Relaxed structures: Fm-3m K2O(111) on Fm-3m Li2Te(111)

7 cells of K2O(111) on 7 of Li2Te(111), with [1-32] along [2-31]; the film is strained by +2.4% and +2.4% in the plane and −2.2% along its normal. The learned potential PET-MAD placed the film on the substrate, for up to three pairs of terminations. DFT then relaxed up to 6 Å on each side of the interface, with the rest of the substrate held and the rest of the film rigid, and the same atoms of each slab alone.

The interface (70 K, 70 Li, 35 O and 35 Te atoms), relaxed in r2SCAN+rVV10:
210
Lattice="-2.2925 11.9119 0 -9.1698 -7.9413 0 0 0 48" pbc="T T F"
Li -9.163 -2.644 6.71
Li -4.578 -2.644 6.71
Li -6.871 1.326 6.71
Li -2.286 1.327 6.71
Li -9.163 5.297 6.71
Li -4.578 5.297 6.71
Li -2.286 9.268 6.71
Te -9.165 -5.293 7.377
Te -6.872 -1.322 7.377
Te -2.288 -1.322 7.377
Te -9.165 2.649 7.377
Te -4.58 2.649 7.377
Te -6.872 6.619 7.377
Te -2.288 6.619 7.377
Li -6.87 -3.966 8.343
Li -9.162 0.005 8.343
Li -4.577 0.005 8.343
Li -11.455 3.975 8.343
Li -6.87 3.975 8.343
Li -2.285 3.975 8.343
Li -4.577 7.946 8.343
Li -9.171 -5.295 10.189
Li -6.878 -1.324 10.189
Li -2.293 -1.324 10.189
Li -9.171 2.646 10.189
Li -4.586 2.646 10.189
Li -6.878 6.617 10.189
Li -2.293 6.617 10.189
Te -6.877 -3.971 11.127
Te -9.17 0 11.127
Te -4.585 0 11.127
Te 0 0 11.127
Te -6.877 3.971 11.127
Te -2.292 3.971 11.127
Te -4.585 7.941 11.127
Li -9.17 -2.647 12.062
Li -4.585 -2.647 12.062
Li -6.877 1.323 12.062
Li -2.292 1.323 12.062
Li -9.17 5.294 12.062
Li -4.585 5.294 12.062
Li -2.292 9.265 12.062
Li -6.877 -3.971 13.934
Li -9.17 0 13.934
Li -4.585 0 13.934
Li 0 0 13.934
Li -6.877 3.971 13.934
Li -2.292 3.971 13.934
Li -4.585 7.941 13.934
Te -9.17 -2.647 14.87
Te -4.585 -2.647 14.87
Te -6.877 1.323 14.87
Te -2.292 1.323 14.87
Te -9.17 5.294 14.87
Te -4.585 5.294 14.87
Te -2.292 9.265 14.87
Li -9.17 -5.294 15.806
Li -6.877 -1.324 15.806
Li -2.292 -1.324 15.806
Li -9.17 2.647 15.806
Li -4.585 2.647 15.806
Li -6.877 6.618 15.806
Li -2.292 6.618 15.806
Li -9.17 -2.647 17.678
Li -4.585 -2.647 17.678
Li -6.877 1.323 17.678
Li -2.292 1.323 17.678
Li -9.17 5.294 17.678
Li -4.585 5.294 17.678
Li -2.292 9.265 17.678
Te -9.175 -5.287 18.569
Te -6.879 -1.303 18.64
Te -2.299 -1.335 18.581
Te -9.172 2.635 18.65
Te -4.585 2.647 18.562
Te -2.274 6.629 18.591
Te -6.887 6.602 18.689
Li -9.168 -7.934 19.492
Li -6.914 -3.924 19.473
Li -4.581 0.037 19.504
Li -2.341 4.005 19.481
Li -4.521 7.918 19.536
Li -6.859 3.879 19.583
Li -9.198 -0.033 19.695
Li -9.174 -4.985 21.332
Li -4.546 -2.652 21.346
Li -9.09 5.281 21.336
Li -1.992 -1.364 21.353
Li -4.749 2.637 21.366
Li -2.337 6.64 21.437
Li -6.986 -1.16 21.535
Li -9.277 2.418 21.542
Li -6.57 6.408 21.573
Li -2.269 1.374 21.827
Te -9.086 -7.75 22.232
Te -6.812 -3.999 22.212
Te -4.459 -0.069 22.232
Te -2.367 4.012 22.205
Te -4.575 8.06 22.298
Te -6.944 3.822 22.374
Te -9.268 -0.109 22.601
Li -8.403 -2.476 24.174
Li -2.549 8.027 24.232
Li -7.874 1.791 24.254
Li -3.63 3.292 24.343
K -9.589 -5.179 24.833
K -5.023 5.871 24.827
K -5.017 -3.127 24.867
K -1.81 -1.186 24.885
K -8.917 4.937 24.887
K -5.148 1.038 25.375
O -8.482 -2.758 25.931
O -7.709 1.716 26.015
O -3.727 3.322 26.05
O -2.757 8.03 25.98
K -9.333 -0.275 26.077
O -7.071 6.448 26.228
O -8.961 -7.07 26.344
O -3.989 -1.12 26.354
K -2.053 5.335 26.616
K -10.421 2.459 26.779
K -6.287 3.843 26.863
K -7.311 -4.99 27.049
K -6.541 -1.106 26.999
K -5.25 8.382 27.047
K -2.389 1.072 27.052
K -7.723 1.738 28.709
K -3.561 3.49 28.743
K -2.724 8.011 28.713
K -8.535 -2.773 28.757
K -7.033 6.331 28.811
K -8.978 -7.23 28.881
K -4.044 -1.06 28.901
O -1.857 5.555 29.547
O -6.803 -0.73 29.603
O -10.31 2.133 29.601
O -6.111 3.828 29.642
O -7.391 -5.133 29.705
O -2.492 1.072 29.707
O -5.35 8.388 29.704
K -5.753 -3.134 30.518
K -9.356 -0.298 30.518
K -5.098 1.404 30.518
K -0.841 3.105 30.518
K -8.701 4.24 30.518
K -4.443 5.942 30.518
K -3.788 10.479 30.518
K -7.391 -5.214 32.321
K -6.736 -0.676 32.321
K -2.479 1.026 32.321
K -10.339 2.16 32.321
K -6.081 3.862 32.321
K -1.824 5.563 32.321
K -5.426 8.399 32.321
O -5.752 -3.133 33.206
O -9.355 -0.297 33.206
O -5.097 1.405 33.206
O -0.84 3.107 33.206
O -8.7 4.241 33.206
O -4.442 5.943 33.206
O -3.787 10.481 33.206
K -9.028 -7.294 34.092
K -8.373 -2.756 34.092
K -4.116 -1.054 34.092
K -7.718 1.782 34.092
K -3.461 3.483 34.092
K -7.063 6.32 34.092
K -2.806 8.021 34.092
K -5.754 -3.134 35.896
K -9.356 -0.298 35.896
K -5.099 1.404 35.896
K -0.841 3.105 35.896
K -8.701 4.24 35.896
K -4.444 5.941 35.896
K -3.789 10.479 35.896
O -9.024 -7.293 36.766
O -8.369 -2.755 36.766
O -4.111 -1.053 36.766
O -7.714 1.783 36.766
O -3.456 3.485 36.766
O -7.059 6.321 36.766
O -2.801 8.023 36.766
K -7.388 -5.218 37.638
K -6.732 -0.68 37.638
K -2.475 1.021 37.638
K -10.335 2.156 37.638
K -6.078 3.857 37.638
K -1.82 5.559 37.638
K -5.423 8.395 37.638
K -9.022 -7.293 39.451
K -8.367 -2.755 39.451
K -4.11 -1.053 39.451
K -7.712 1.783 39.451
K -3.455 3.484 39.451
K -7.057 6.321 39.451
K -2.8 8.022 39.451
O -7.381 -5.22 40.323
O -6.726 -0.682 40.323
O -2.469 1.02 40.323
O -10.329 2.154 40.323
O -6.071 3.856 40.323
O -1.814 5.558 40.323
O -5.416 8.394 40.323
K -5.743 -3.136 41.33
K -9.345 -0.299 41.33
K -5.088 1.402 41.33
K -0.831 3.104 41.33
K -8.69 4.239 41.33
K -4.433 5.94 41.33
K -3.778 10.478 41.33

The strained slab of Fm-3m K2O(111) alone (70 K and 35 O atoms), relaxed in r2SCAN+rVV10:
105
Lattice="-2.2925 11.9119 0 -9.1698 -7.9413 0 0 0 30.24" pbc="T T F"
K -5.751 -3.13 7.047
K -9.353 -0.294 7.047
K -5.096 1.408 7.047
K -0.839 3.11 7.047
K -8.698 4.244 7.047
K -4.441 5.946 7.047
K -3.786 10.484 7.047
O -9.027 -7.29 8.001
O -8.373 -2.752 8.001
O -4.115 -1.05 8.001
O -7.718 1.786 8.001
O -3.46 3.488 8.001
O -7.062 6.324 8.001
O -2.805 8.026 8.001
K -7.39 -5.209 8.865
K -6.735 -0.671 8.865
K -2.478 1.031 8.865
K -10.337 2.165 8.865
K -6.08 3.867 8.865
K -1.823 5.569 8.865
K -5.425 8.405 8.865
K -9.028 -7.286 10.68
K -8.373 -2.748 10.68
K -4.115 -1.047 10.68
K -7.718 1.79 10.68
K -3.46 3.491 10.68
K -7.063 6.327 10.68
K -2.805 8.029 10.68
O -7.39 -5.205 11.553
O -6.735 -0.667 11.553
O -2.478 1.034 11.553
O -10.338 2.169 11.553
O -6.08 3.871 11.553
O -1.823 5.572 11.553
O -5.425 8.409 11.553
K -5.753 -3.123 12.431
K -9.355 -0.287 12.431
K -5.098 1.414 12.431
K -0.84 3.116 12.431
K -8.7 4.251 12.431
K -4.443 5.952 12.431
K -3.788 10.49 12.431
K -7.391 -5.203 14.235
K -6.736 -0.665 14.235
K -2.478 1.036 14.235
K -10.338 2.171 14.235
K -6.081 3.872 14.235
K -1.823 5.574 14.235
K -5.426 8.41 14.235
O -5.752 -3.122 15.12
O -9.354 -0.286 15.12
O -5.097 1.416 15.12
O -0.839 3.118 15.12
O -8.699 4.252 15.12
O -4.442 5.954 15.12
O -3.787 10.492 15.12
K -9.028 -7.283 16.006
K -8.373 -2.745 16.006
K -4.115 -1.044 16.006
K -7.718 1.793 16.006
K -3.46 3.494 16.006
K -7.063 6.331 16.006
K -2.805 8.032 16.006
K -5.753 -3.123 17.809
K -9.356 -0.287 17.809
K -5.098 1.414 17.809
K -0.841 3.116 17.809
K -8.701 4.251 17.809
K -4.444 5.952 17.809
K -3.788 10.49 17.809
O -9.023 -7.282 18.679
O -8.368 -2.744 18.679
O -4.111 -1.042 18.679
O -7.713 1.794 18.679
O -3.456 3.495 18.679
O -7.059 6.332 18.679
O -2.801 8.033 18.679
K -7.387 -5.207 19.552
K -6.732 -0.67 19.552
K -2.475 1.032 19.552
K -10.335 2.167 19.552
K -6.077 3.868 19.552
K -1.82 5.57 19.552
K -5.422 8.406 19.552
K -9.022 -7.282 21.365
K -8.367 -2.744 21.365
K -4.109 -1.043 21.365
K -7.712 1.794 21.365
K -3.454 3.495 21.365
K -7.057 6.331 21.365
K -2.8 8.033 21.365
O -7.381 -5.209 22.237
O -6.726 -0.671 22.237
O -2.468 1.031 22.237
O -10.328 2.165 22.237
O -6.071 3.867 22.237
O -1.813 5.569 22.237
O -5.416 8.405 22.237
K -5.742 -3.125 23.243
K -9.345 -0.289 23.243
K -5.087 1.413 23.243
K -0.83 3.115 23.243
K -8.69 4.249 23.243
K -4.433 5.951 23.243
K -3.777 10.489 23.243
